Relaxed structures: BaMo6Te8

One point defect at a time was put into BaMo6Te8: Mo vacancy; Mo-on-Te antisite (3-fold site); Te vacancy (4-fold site). The perfect cell has 30 atoms. Its lattice was held, and the atoms relaxed.

A neutral Mo vacancy in BaMo6Te8 (R-3), 30-atom cell, relaxed in r2SCAN:
29
Lattice="-10.2979 0 0 5.1489 -8.9182 0 5.1489 -2.9727 8.789" pbc="T T T"
Ba -0.034 -0.095 0.074
Te -3.665 -5.848 1.044
Te 1.741 -9.143 1.104
Te -0.018 -5.952 1.114
Mo -5.964 -4.288 1.056
Mo -3.574 -3.011 1.093
Te 1.919 -2.823 1.065
Mo -5.862 -1.593 1.088
Te 3.456 -5.749 3.191
Te -1.517 -9.021 3.31
Mo -4.404 -4.343 3.299
Te -1.896 -3.107 3.318
Mo -6.688 -2.934 3.301
Mo -4.327 -1.657 3.31
Te 5.052 -8.711 3.409
Ba 0.028 -5.989 4.404
Mo 4.317 -10.187 5.498
Mo 6.675 -8.953 5.483
Te 1.909 -8.837 5.492
Te -3.37 -6.203 5.506
Te -5.161 -3.008 5.513
Te 1.469 -2.874 5.453
Mo 5.873 -10.278 7.681
Te -1.894 -9.098 7.681
Mo 3.615 -8.85 7.693
Mo 5.988 -7.627 7.7
Te 3.653 -6.084 7.716
Te 0.023 -5.918 7.673
Te -1.753 -2.729 7.708

A neutral Mo vacancy in BaMo6Te8 (R-3), 30-atom cell, relaxed in PBEsol:
29
Lattice="-10.0585 0 0 5.0293 -8.7109 0 5.0293 -2.9036 8.6784" pbc="T T T"
Ba -0.034 -0.098 0.071
Te -3.562 -5.752 1.041
Mo -5.851 -4.22 1.028
Te 1.723 -8.893 1.1
Te -0.025 -5.815 1.121
Mo -3.456 -2.943 1.055
Te 1.825 -2.766 1.082
Mo -5.748 -1.527 1.061
Te 3.355 -5.663 3.155
Te -1.5 -8.77 3.26
Mo -4.283 -4.267 3.27
Te -1.802 -3.026 3.255
Mo -6.565 -2.868 3.282
Mo -4.205 -1.582 3.285
Te 4.933 -8.496 3.351
Ba 0.006 -5.824 4.344
Mo 4.202 -9.982 5.414
Mo 6.553 -8.752 5.404
Te 1.842 -8.595 5.416
Te -3.3 -6.021 5.433
Te 1.461 -2.855 5.413
Te -5.028 -2.921 5.467
Mo 5.753 -10.079 7.615
Te -1.797 -8.902 7.574
Mo 3.496 -8.64 7.601
Mo 5.874 -7.423 7.618
Te 3.547 -5.904 7.571
Te 0.014 -5.785 7.556
Te -1.737 -2.71 7.595

A neutral Mo-on-Te antisite (3-fold site) in BaMo6Te8 (R-3), 30-atom cell, relaxed in r2SCAN:
{"group": "R3", "cell": {"a": 10.298, "c": 26.367}, "sites": [["Ba", "3a", 0, 0, 0.0011], ["Ba", "3a", 0, 0, 0.4989], ["Mo", "3a", 0, 0, 0.1406], ["Mo", "9b", 0.0032, 0.1512, 0.7913], ["Mo", "9b", 0.0075, 0.153, 0.2908], ["Mo", "9b", 0.1532, 0.1476, 0.7077], ["Mo", "9b", 0.1632, 0.1535, 0.2061], ["Te", "3a", 0, 0, 0.3745], ["Te", "3a", 0, 0, 0.6241], ["Te", "3a", 0, 0, 0.8757], ["Te", "9b", 0.0079, 0.36, 0.3746], ["Te", "9b", 0.008, 0.3625, 0.8733], ["Te", "9b", 0.0163, 0.6734, 0.4574], ["Te", "9b", 0.0258, 0.6832, 0.9606]]}

A neutral Mo-on-Te antisite (3-fold site) in BaMo6Te8 (R-3), 30-atom cell, relaxed in PBEsol:
{"group": "R3", "cell": {"a": 10.059, "c": 26.035}, "sites": [["Ba", "3a", 0, 0, 0.0027], ["Ba", "3a", 0, 0, 0.4989], ["Mo", "3a", 0, 0, 0.1385], ["Mo", "9b", 0.0035, 0.155, 0.7922], ["Mo", "9b", 0.008, 0.1571, 0.2918], ["Mo", "9b", 0.157, 0.1509, 0.707], ["Mo", "9b", 0.1658, 0.1557, 0.2053], ["Te", "3a", 0, 0, 0.3754], ["Te", "3a", 0, 0, 0.6233], ["Te", "3a", 0, 0, 0.8768], ["Te", "9b", 0.0032, 0.3583, 0.8742], ["Te", "9b", 0.0041, 0.3559, 0.3751], ["Te", "9b", 0.0128, 0.675, 0.4562], ["Te", "9b", 0.022, 0.684, 0.9597]]}

A neutral Te vacancy (4-fold site) in BaMo6Te8 (R-3), 30-atom cell, relaxed in r2SCAN:
29
Lattice="-10.2979 0 0 5.1489 -8.9182 0 5.1489 -2.9727 8.789" pbc="T T T"
Ba 4.986 -8.917 0.012
Te -3.662 -5.865 1.023
Te 1.688 -9.175 1.065
Te -0.013 -5.969 1.097
Mo -5.973 -4.274 1.088
Mo -3.6 -3.042 1.068
Te 1.901 -2.765 1.104
Mo -5.88 -1.633 1.187
Te 5.186 -8.91 3.286
Te 3.39 -5.717 3.283
Mo -4.41 -4.383 3.293
Te -1.877 -3.116 3.29
Mo -6.686 -2.946 3.333
Mo -4.301 -1.696 3.325
Te -1.455 -9.017 3.354
Ba 0.052 -5.958 4.399
Te -3.349 -6.21 5.443
Mo 4.346 -10.187 5.52
Mo 6.728 -8.983 5.472
Te 1.915 -8.806 5.508
Mo 4.441 -7.528 5.459
Te -5.107 -3.023 5.52
Te 1.465 -2.902 5.555
Mo 5.876 -10.263 7.694
Te -1.902 -9.059 7.699
Mo 3.637 -8.824 7.657
Mo 5.979 -7.588 7.67
Te 3.66 -6.025 7.676
Te -0.093 -5.793 7.686

A neutral Te vacancy (4-fold site) in BaMo6Te8 (R-3), 30-atom cell, relaxed in PBEsol:
29
Lattice="-10.0585 0 0 5.0293 -8.7109 0 5.0293 -2.9036 8.6784" pbc="T T T"
Ba 4.967 -8.693 0.001
Te -3.545 -5.755 1.037
Mo -5.85 -4.198 1.043
Mo -3.476 -2.97 1.039
Te 1.706 -8.925 1.07
Te 0.001 -5.825 1.112
Te 1.824 -2.697 1.076
Mo -5.749 -1.545 1.143
Te 5.04 -8.723 3.23
Te 3.284 -5.621 3.209
Te -1.8 -3.045 3.239
Te -1.456 -8.76 3.289
Mo -4.301 -4.307 3.266
Mo -6.581 -2.866 3.29
Mo -4.19 -1.619 3.295
Ba 0.043 -5.821 4.346
Mo 6.592 -8.793 5.392
Mo 4.308 -7.334 5.383
Te -3.261 -6.04 5.395
Mo 4.209 -9.992 5.462
Te 1.809 -8.597 5.464
Te -5.021 -2.948 5.455
Te 1.452 -2.882 5.484
Mo 5.728 -10.076 7.618
Te -1.818 -8.868 7.593
Mo 3.52 -8.644 7.586
Mo 5.859 -7.39 7.601
Te 3.559 -5.842 7.573
Te -0.076 -5.646 7.565
